Relaxed surfaces of RhPdTe4 (P21/c)

Miller indices refer to the conventional cell with roughly a = 6.6 Å, b = 6.6 Å, c = 6.6 Å, beta = 90.0°. A slab's termination, or an adsorbate's site, needn't be the most stable one. Unless it was free, the lattice is the bulk crystal's, which may come from another functional.

A (100) slab (4 Pd, 4 Rh and 16 Te atoms), relaxed in r2SCAN with the first 12 atoms held:
24
Lattice="6.566 0 0 0 6.5827 0 0 0 25.9639" pbc="T T F"
Te 2.344 4.171 5.884
Te 5.627 5.703 5.884
Pd 6.521 3.363 6.901
Pd 3.238 6.511 6.901
Te 0.755 0.783 7.5
Te 4.038 2.509 7.5
Te 1.028 4.166 9.317
Te 4.311 5.708 9.317
Rh 0.159 0 10.119
Rh 3.442 3.291 10.119
Te 2.573 0.875 10.92
Te 5.856 2.417 10.92
Te 2.749 4.097 12.564
Te 6.032 5.777 12.564
Pd 3.592 0.005 13.423
Pd 0.309 3.287 13.423
Te 1.115 0.821 14.28
Te 4.398 2.47 14.28
Te 1.177 4.143 16.206
Te 4.46 5.731 16.206
Rh 0.353 0.065 16.635
Rh 3.636 3.226 16.635
Te 2.673 0.925 17.571
Te 5.956 2.366 17.571

A (100) slab (4 Pd, 4 Rh and 16 Te atoms), relaxed in r2SCAN with the first 12 atoms held:
24
Lattice="6.566 0 0 0 6.5827 0 0 0 25.9639" pbc="T T F"
Te 2.641 0.925 5.867
Te 5.924 2.367 5.867
Rh 0.319 0.061 6.797
Rh 3.602 3.231 6.797
Te 1.143 4.143 7.241
Te 4.426 5.731 7.241
Te 1.068 0.821 9.147
Te 4.351 2.471 9.147
Pd 3.521 0 10.034
Pd 0.238 3.291 10.034
Te 2.691 4.112 10.92
Te 5.974 5.762 10.92
Te 2.485 0.889 12.564
Te 5.768 2.402 12.564
Rh 3.37 3.3 13.394
Rh 0.087 6.574 13.394
Te 0.916 4.126 14.079
Te 4.199 5.748 14.079
Te 0.675 0.767 15.979
Te 3.958 2.524 15.979
Pd 6.452 3.365 16.543
Pd 3.169 6.509 16.543
Te 2.259 4.187 17.574
Te 5.542 5.687 17.574

A (100) slab with OH added as an adsorbate (1 H, 1 O, 4 Pd, 4 Rh and 16 Te atoms), relaxed in r2SCAN with the first 12 atoms held:
26
Lattice="6.566 0 0 0 6.5827 0 0 0 25.9639" pbc="T T F"
Te 2.344 4.171 5.884
Te 5.627 5.703 5.884
Pd 6.521 3.363 6.901
Pd 3.238 6.511 6.901
Te 0.755 0.783 7.5
Te 4.038 2.509 7.5
Te 1.028 4.166 9.317
Te 4.311 5.708 9.317
Rh 0.159 0 10.119
Rh 3.442 3.291 10.119
Te 2.573 0.875 10.92
Te 5.856 2.417 10.92
Te 2.695 4.087 12.552
Te 5.988 5.767 12.554
Pd 0.241 3.273 13.46
Pd 3.552 6.534 13.5
Te 1.02 0.776 14.294
Te 4.343 2.457 14.275
Te 1.115 4.109 16.109
Te 4.364 5.728 16.096
Rh 3.585 3.225 16.613
Rh 0.288 0.033 16.676
Te 2.659 0.911 17.558
Te 5.925 2.432 17.573
O 6.27 6.107 18.57
H 0.477 6.03 19.14

A (100) slab with OH added as an adsorbate (1 H, 1 O, 4 Pd, 4 Rh and 16 Te atoms), relaxed in r2SCAN with the first 12 atoms held:
26
Lattice="6.566 0 0 0 6.5827 0 0 0 25.9639" pbc="T T F"
Te 2.641 0.925 5.867
Te 5.924 2.367 5.867
Rh 0.319 0.061 6.797
Rh 3.602 3.231 6.797
Te 1.143 4.143 7.241
Te 4.426 5.731 7.241
Te 1.068 0.821 9.147
Te 4.351 2.471 9.147
Pd 3.521 0 10.034
Pd 0.238 3.291 10.034
Te 2.691 4.112 10.92
Te 5.974 5.762 10.92
Te 2.496 0.885 12.575
Te 5.761 2.43 12.562
Rh 0.093 0.014 13.346
Rh 3.351 3.304 13.401
Te 0.904 4.164 14.077
Te 4.202 5.758 14.107
Te 0.635 0.802 15.908
Te 3.892 2.51 15.995
Pd 6.364 3.404 16.501
Pd 3.105 6.456 16.576
Te 2.089 4.209 17.535
Te 5.425 5.567 17.784
O 4.694 4.224 19.17
H 4.345 4.731 19.915

A (100) slab with O2H added as an adsorbate (1 H, 2 O, 4 Pd, 4 Rh and 16 Te atoms), relaxed in r2SCAN with the first 12 atoms held:
27
Lattice="6.566 0 0 0 6.5827 0 0 0 25.9639" pbc="T T F"
Te 2.344 4.171 5.884
Te 5.627 5.703 5.884
Pd 6.521 3.363 6.901
Pd 3.238 6.511 6.901
Te 0.755 0.783 7.5
Te 4.038 2.509 7.5
Te 1.028 4.166 9.317
Te 4.311 5.708 9.317
Rh 0.159 0 10.119
Rh 3.442 3.291 10.119
Te 2.573 0.875 10.92
Te 5.856 2.417 10.92
Te 2.701 4.096 12.552
Te 5.988 5.768 12.556
Pd 0.25 3.276 13.455
Pd 3.553 6.549 13.495
Te 1.018 0.779 14.299
Te 4.354 2.459 14.279
Te 1.156 4.102 16.095
Te 4.398 5.73 16.119
Rh 3.619 3.218 16.627
Rh 0.317 0.015 16.719
Te 2.688 0.914 17.579
Te 5.967 2.452 17.583
O 0.102 5.901 18.621
O 5.718 0.047 19.407
H 4.939 6.052 19.374

A (100) slab with O2H added as an adsorbate (1 H, 2 O, 4 Pd, 4 Rh and 16 Te atoms), relaxed in r2SCAN with the first 12 atoms held:
27
Lattice="6.566 0 0 0 6.5827 0 0 0 25.9639" pbc="T T F"
Te 2.344 4.171 5.884
Te 5.627 5.703 5.884
Pd 6.521 3.363 6.901
Pd 3.238 6.511 6.901
Te 0.755 0.783 7.5
Te 4.038 2.509 7.5
Te 1.028 4.166 9.317
Te 4.311 5.708 9.317
Rh 0.159 0 10.119
Rh 3.442 3.291 10.119
Te 2.573 0.875 10.92
Te 5.856 2.417 10.92
Te 2.685 4.106 12.538
Te 5.97 5.799 12.55
Pd 3.511 0.02 13.428
Pd 0.245 3.335 13.466
Te 1.04 0.843 14.278
Te 4.298 2.509 14.306
Te 4.336 5.748 16.025
Te 1.029 4.158 16.089
Rh 0.233 0.086 16.596
Rh 3.519 3.235 16.619
Te 5.842 2.361 17.514
Te 2.536 0.909 17.675
O 2.939 3.575 18.793
H 2.356 4.352 18.83
O 1.998 2.509 19.123

A (010) slab (4 Pd, 4 Rh and 16 Te atoms), relaxed in r2SCAN:
24
Lattice="6.566 0 0 0.1587 6.6234 0 0 0 25.9633" pbc="T T F"
Te 2.464 2.278 7.136
Te 1.077 5.686 7.168
Pd 0.156 3.275 8.113
Rh 3.367 6.59 8.187
Te 4.158 4.104 8.596
Te 5.749 0.762 8.719
Te 2.442 0.859 10.491
Te 0.881 4.249 10.591
Rh 0.013 0.101 11.317
Pd 3.371 3.407 11.287
Te 5.812 2.517 12.127
Te 4.294 5.911 12.205
Te 2.529 2.517 13.836
Te 1.011 5.911 13.758
Rh 3.296 0.101 14.646
Pd 0.088 3.407 14.677
Te 4.164 4.249 15.372
Te 5.725 0.859 15.472
Te 2.466 0.762 17.244
Te 0.875 4.104 17.367
Pd 3.439 3.275 17.85
Rh 6.65 6.59 17.776
Te 5.747 2.278 18.828
Te 4.36 5.686 18.795

A (010) slab with OH added as an adsorbate (1 H, 1 O, 4 Pd, 4 Rh and 16 Te atoms), relaxed in r2SCAN with the first 12 atoms held:
26
Lattice="6.566 0 0 0.1587 6.6234 0 0 0 25.9633" pbc="T T F"
Te 2.464 2.278 5.886
Te 1.077 5.686 5.918
Pd 0.156 3.275 6.863
Rh 3.367 6.59 6.937
Te 4.158 4.104 7.346
Te 5.749 0.762 7.469
Te 2.442 0.859 9.241
Te 0.881 4.249 9.341
Pd 3.371 3.407 10.037
Rh 0.013 0.101 10.067
Te 5.812 2.517 10.877
Te 4.294 5.911 10.955
Te 1.008 5.88 12.503
Te 2.528 2.482 12.575
Rh 3.283 0.057 13.398
Pd 0.103 3.361 13.46
Te 4.168 4.222 14.108
Te 5.727 0.782 14.241
Te 2.479 0.742 15.947
Te 0.874 4.066 16.02
Pd 3.411 3.272 16.596
Rh 6.673 6.577 16.591
Te 5.74 2.338 17.545
Te 4.279 5.694 17.548
O 0.753 6.005 18.449
H 0.606 0.146 19.037

A (010) slab with OH added as an adsorbate (1 H, 1 O, 4 Pd, 4 Rh and 16 Te atoms), relaxed in r2SCAN with the first 12 atoms held:
26
Lattice="6.566 0 0 0.1587 6.6234 0 0 0 25.9633" pbc="T T F"
Te 2.464 2.278 5.886
Te 1.077 5.686 5.918
Pd 0.156 3.275 6.863
Rh 3.367 6.59 6.937
Te 4.158 4.104 7.346
Te 5.749 0.762 7.469
Te 2.442 0.859 9.241
Te 0.881 4.249 9.341
Pd 3.371 3.407 10.037
Rh 0.013 0.101 10.067
Te 5.812 2.517 10.877
Te 4.294 5.911 10.955
Te 0.995 5.913 12.502
Te 2.537 2.52 12.582
Rh 3.281 0.097 13.358
Pd 0.093 3.398 13.425
Te 4.161 4.252 14.139
Te 5.684 0.855 14.232
Te 2.43 0.69 15.907
Te 0.885 4.037 16.09
Rh 6.615 6.522 16.473
Pd 3.429 3.197 16.589
Te 5.705 2.176 17.492
Te 4.434 5.541 17.725
O 5.854 4.816 19.047
H 5.432 4.736 19.912

A (010) slab with O2H added as an adsorbate (1 H, 2 O, 4 Pd, 4 Rh and 16 Te atoms), relaxed in r2SCAN with the first 12 atoms held:
27
Lattice="6.566 0 0 0.1587 6.6234 0 0 0 25.9633" pbc="T T F"
Te 2.464 2.278 5.886
Te 1.077 5.686 5.918
Pd 0.156 3.275 6.863
Rh 3.367 6.59 6.937
Te 4.158 4.104 7.346
Te 5.749 0.762 7.469
Te 2.442 0.859 9.241
Te 0.881 4.249 9.341
Pd 3.371 3.407 10.037
Rh 0.013 0.101 10.067
Te 5.812 2.517 10.877
Te 4.294 5.911 10.955
Te 1.007 5.88 12.506
Te 2.526 2.487 12.576
Rh 3.282 0.062 13.392
Pd 0.099 3.363 13.462
Te 4.167 4.226 14.109
Te 5.727 0.787 14.242
Te 2.486 0.763 15.939
Te 0.875 4.079 16.037
Pd 3.423 3.292 16.613
Rh 6.686 6.582 16.62
Te 5.744 2.347 17.57
Te 4.268 5.723 17.558
O 0.916 6.31 18.479
H 0.61 4.63 19.3
O 6.688 5.468 19.326

A (010) slab with O2H added as an adsorbate (1 H, 2 O, 4 Pd, 4 Rh and 16 Te atoms), relaxed in r2SCAN with the first 12 atoms held:
27
Lattice="6.566 0 0 0.1587 6.6234 0 0 0 25.9633" pbc="T T F"
Te 2.464 2.278 5.886
Te 1.077 5.686 5.918
Pd 0.156 3.275 6.863
Rh 3.367 6.59 6.937
Te 4.158 4.104 7.346
Te 5.749 0.762 7.469
Te 2.442 0.859 9.241
Te 0.881 4.249 9.341
Pd 3.371 3.407 10.037
Rh 0.013 0.101 10.067
Te 5.812 2.517 10.877
Te 4.294 5.911 10.955
Te 1.007 5.894 12.498
Te 2.535 2.496 12.57
Rh 3.282 0.072 13.374
Pd 0.095 3.383 13.427
Te 4.16 4.234 14.123
Te 5.707 0.811 14.249
Te 2.432 0.721 15.908
Te 0.875 4.052 16.006
Rh 6.614 6.552 16.541
Pd 3.405 3.238 16.603
Te 5.702 2.27 17.496
Te 4.313 5.636 17.676
O 0.523 5.883 18.663
O 5.954 5.067 19.075
H 0.298 0.011 19.274
